Relaxed surfaces of Cr3Si10Mn2Li13HF10 (P4mm)

Miller indices refer to the conventional cell with roughly a = 3.0 Å, c = 44.1 Å. A slab's termination, or an adsorbate's site, needn't be the most stable one. Unless it was free, the lattice is the bulk crystal's, which may come from another functional.

A (001) slab (3 Cr, 10 F, 1 H, 13 Li, 2 Mn and 10 Si atoms, net moment 1.7 μB), relaxed in r2SCAN with the first 29 atoms held:
39
Lattice="2.9915 0 0 0 2.9915 0 0 0 56.2723" pbc="T T F"
Si 0 0 12.578
Mn 1.496 1.496 13.792
Si 0 0 14.973
Si 1.496 1.496 16.3
Cr 0 0 17.517
Si 1.496 1.496 18.734
Si 0 0 20.062
Mn 1.496 1.496 21.243
Si 0 0 22.456
Si 1.496 1.496 23.812
Cr 0 0 24.957
Si 1.496 1.496 26.361
Li 0 0 27.892
H 0 0 29.837
Li 1.496 1.496 29.848
Li 0 0 31.808
F 1.496 1.496 31.804
F 0 0 33.733
Li 1.496 1.496 33.73
Li 0 0 35.655
F 1.496 1.496 35.657
F 0 0 37.582
Li 1.496 1.496 37.58
Li 0 0 39.505
F 1.496 1.496 39.507
F 0 0 41.431
Li 1.496 1.496 41.429
Li 0 0 43.354
F 1.496 1.496 43.355
Li 0 0 7.091
Si 1.496 1.496 8.684
Cr 0 0 10.08
Si 1.496 1.496 11.221
F 0 0 45.282
Li 1.496 1.496 45.279
Li 0 0 47.216
F 1.496 1.496 47.201
Li 1.496 1.496 49.09
F 0 0 49.151

A (001) slab (6 Cr, 20 F, 2 H, 26 Li, 4 Mn and 20 Si atoms, net moment 3.7 μB), relaxed in r2SCAN with the first 62 atoms held:
78
Lattice="2.9915 0 0 0 5.9831 0 0 0 58.217" pbc="T T F"
Si 0 0 12.578
Si 0 2.992 12.578
Mn 1.496 1.496 13.792
Mn 1.496 4.487 13.792
Si 0 0 14.973
Si 0 2.992 14.973
Si 1.496 1.496 16.3
Si 1.496 4.487 16.3
Cr 0 0 17.517
Cr 0 2.992 17.517
Si 1.496 1.496 18.734
Si 1.496 4.487 18.734
Si 0 0 20.062
Si 0 2.992 20.062
Mn 1.496 1.496 21.243
Mn 1.496 4.487 21.243
Si 0 0 22.456
Si 0 2.992 22.456
Si 1.496 1.496 23.812
Si 1.496 4.487 23.812
Cr 0 0 24.957
Cr 0 2.992 24.957
Si 1.496 1.496 26.361
Si 1.496 4.487 26.361
Li 0 0 27.892
Li 0 2.992 27.892
H 0 0 29.837
Li 1.496 1.496 29.848
H 0 2.992 29.837
Li 1.496 4.487 29.848
Li 0 0 31.808
F 1.496 1.496 31.804
Li 0 2.992 31.808
F 1.496 4.487 31.804
F 0 0 33.733
Li 1.496 1.496 33.73
F 0 2.992 33.733
Li 1.496 4.487 33.73
Li 0 0 35.655
F 1.496 1.496 35.657
Li 0 2.992 35.655
F 1.496 4.487 35.657
F 0 0 37.582
Li 1.496 1.496 37.58
F 0 2.992 37.582
Li 1.496 4.487 37.58
Li 0 0 39.505
F 1.496 1.496 39.507
Li 0 2.992 39.505
F 1.496 4.487 39.507
F 0 0 41.431
Li 1.496 1.496 41.429
F 0 2.992 41.431
Li 1.496 4.487 41.429
Li 0 0 43.354
F 1.496 1.496 43.355
Li 0 2.992 43.354
F 1.496 4.487 43.355
F 0 0 45.28
Li 1.496 1.496 45.279
F 0 2.992 45.28
Li 1.496 4.487 45.279
Li 0 0 7.076
Si 1.496 1.498 8.632
Si 1.496 4.485 8.632
Cr 0 0 10.099
Cr 0 2.992 10.068
Si 1.496 1.494 11.205
Si 1.496 4.489 11.205
Li 0 0 47.177
F 1.496 1.513 47.207
Li 0 2.992 47.238
F 1.496 4.47 47.207
F 0 0 49.052
Li 1.496 1.369 49.112
Li 1.496 4.614 49.112
F 0 2.992 49.258
Li 0 2.992 51.164
